Relaxed structures: Fm-3m BaF2(110) on I-42m Cu2CdGeTe4(110)

2 cells of BaF2(110) on 1 of Cu2CdGeTe4(110), with [1-12] along [1-11]; the film is strained by +0.0% and −3.0% in the plane and +1.5% along its normal. The learned potential PET-MAD placed the film on the substrate, for up to three pairs of terminations. DFT then relaxed up to 6 Å on each side of the interface, with the rest of the substrate held and the rest of the film rigid, and the same atoms of each slab alone.

The interface (18 Ba, 6 Cd, 12 Cu, 36 F, 6 Ge and 24 Te atoms), relaxed in r2SCAN+rVV10:
102
Lattice="7.3862 0 0 -2.2611 7.0316 0 0 0 60.48" pbc="T T F"
Te 6.554 1.074 7.579
Cu 4.335 0.611 8.381
Te 5.493 4.441 9.537
Ge 5.101 7.031 9.74
Te 2.536 0.737 10.004
Cd 3.1 3.441 10.418
Te 6.14 0.991 11.876
Cu 6.117 3.588 11.881
Cu 1.556 7.014 12.096
Te 1.21 4.488 12.166
Cd 0 0 14.197
Te 2.683 0.89 14.197
Ge 2.563 3.516 14.197
Te 5.099 4.205 14.197
Te 1.234 4.484 16.248
Cu 3.693 0 16.372
Cu -1.131 3.516 16.372
Te 6.058 0.968 16.496
Ge 0 0 18.547
Te 2.537 0.689 18.547
Cd 2.563 3.516 18.547
Te 5.245 4.406 18.547
Te 6.058 0.968 20.598
Cu 3.693 0 20.722
Cu -1.131 3.516 20.722
Te 1.234 4.484 20.847
Cd 0 0 22.898
Te 2.683 0.89 22.898
Ge 2.563 3.516 22.898
Te 5.099 4.205 22.898
Te 1.234 4.484 24.949
Cu 3.693 0 25.073
Cu -1.131 3.516 25.073
Te 6.058 0.968 25.197
Ge 0 0 27.248
Te 2.537 0.689 27.248
Cd 2.563 3.516 27.248
Te 5.245 4.406 27.248
Te 6.042 0.989 29.286
Cu 3.621 0.032 29.495
Cu 6.218 3.593 29.493
Te 1.237 4.492 29.477
Cd -1.853 6.736 31.026
Ge 2.529 3.505 31.513
Te 2.791 0.885 31.772
Te 5.125 4.087 31.767
Te 1.248 4.662 33.44
Cu -0.52 3.018 33.941
F -0.067 1.219 34.872
F 5.113 2.872 34.902
Ba 4.947 5.566 35.344
Ba 2.495 1.937 35.394
F -0.038 6.439 35.46
F 3.434 3.961 36.729
F 3.778 6.615 37.348
Ba 5.926 2.156 37.425
F 1.037 2.757 37.375
F -1.201 4.75 37.448
F 3.565 1.032 37.518
Ba 1.328 5.437 37.482
F -0.2 1.201 39.624
Ba 2.317 2.03 39.643
Ba 4.885 5.585 39.625
F 0.018 6.402 39.625
F 4.815 2.939 39.655
F 2.406 4.672 39.708
F 3.511 1.181 41.857
Ba 6.006 2.054 41.858
F 1.116 2.928 41.858
F -1.313 4.697 41.857
Ba 1.182 5.57 41.858
F 3.679 6.444 41.858
F -0.183 1.181 44.067
Ba 2.313 2.054 44.068
F 4.809 2.928 44.067
F 2.38 4.697 44.067
Ba 4.875 5.57 44.068
F -0.015 6.444 44.067
F 3.511 1.181 46.277
Ba 6.006 2.054 46.277
F 1.116 2.928 46.277
F -1.313 4.697 46.277
Ba 1.182 5.57 46.277
F 3.679 6.444 46.277
F -0.184 1.184 48.504
Ba 2.313 2.053 48.478
F 4.815 2.923 48.505
F 2.379 4.7 48.504
Ba 4.875 5.568 48.478
F -0.009 6.439 48.505
F 3.503 1.188 50.705
F 1.127 2.918 50.706
F -1.321 4.704 50.705
F 3.69 6.434 50.706
Ba 6.006 2.051 50.768
Ba 1.182 5.567 50.768
Ba 2.314 2.051 52.8
Ba 4.877 5.567 52.8
F -0.102 1.122 52.87
F 4.737 2.978 52.873
F 2.461 4.638 52.87
F -0.086 6.494 52.873

The strained slab of Fm-3m BaF2(110) alone (18 Ba and 36 F atoms), relaxed in r2SCAN+rVV10:
54
Lattice="7.3862 0 0 -2.2611 7.0316 0 0 0 30.72" pbc="T T F"
F -0.119 1.13 6.566
Ba 2.309 2.052 6.621
F 4.739 2.973 6.564
F 2.444 4.646 6.566
Ba 4.872 5.568 6.621
F -0.084 6.489 6.564
F 3.495 1.189 8.724
Ba 6.001 2.052 8.667
F 1.123 2.917 8.723
F -1.329 4.704 8.724
Ba 1.178 5.568 8.667
F 3.686 6.433 8.723
F -0.191 1.183 10.928
F 4.808 2.923 10.927
F 2.372 4.699 10.928
F -0.016 6.439 10.927
Ba 2.308 2.053 10.951
Ba 4.87 5.569 10.951
F 3.505 1.181 13.15
F -1.318 4.697 13.15
Ba 6.001 2.054 13.151
F 1.111 2.928 13.15
Ba 1.177 5.569 13.151
F 3.673 6.443 13.15
F -0.188 1.181 15.36
Ba 2.308 2.054 15.36
F 4.804 2.928 15.36
F 2.375 4.697 15.36
Ba 4.87 5.569 15.36
F -0.02 6.443 15.36
F 3.505 1.181 17.569
Ba 6.001 2.054 17.57
F 1.111 2.928 17.57
F -1.318 4.697 17.569
Ba 1.177 5.569 17.57
F 3.673 6.443 17.57
F -0.189 1.183 19.797
Ba 2.308 2.052 19.771
F 4.81 2.923 19.798
F 2.374 4.699 19.797
Ba 4.87 5.568 19.771
F -0.014 6.439 19.798
F 3.498 1.188 21.997
F 1.122 2.918 21.999
F -1.326 4.704 21.997
F 3.685 6.434 21.999
Ba 6.001 2.051 22.06
Ba 1.177 5.567 22.06
Ba 2.309 2.051 24.092
Ba 4.872 5.566 24.092
F -0.107 1.122 24.163
F 4.732 2.978 24.166
F 2.456 4.638 24.163
F -0.092 6.494 24.166
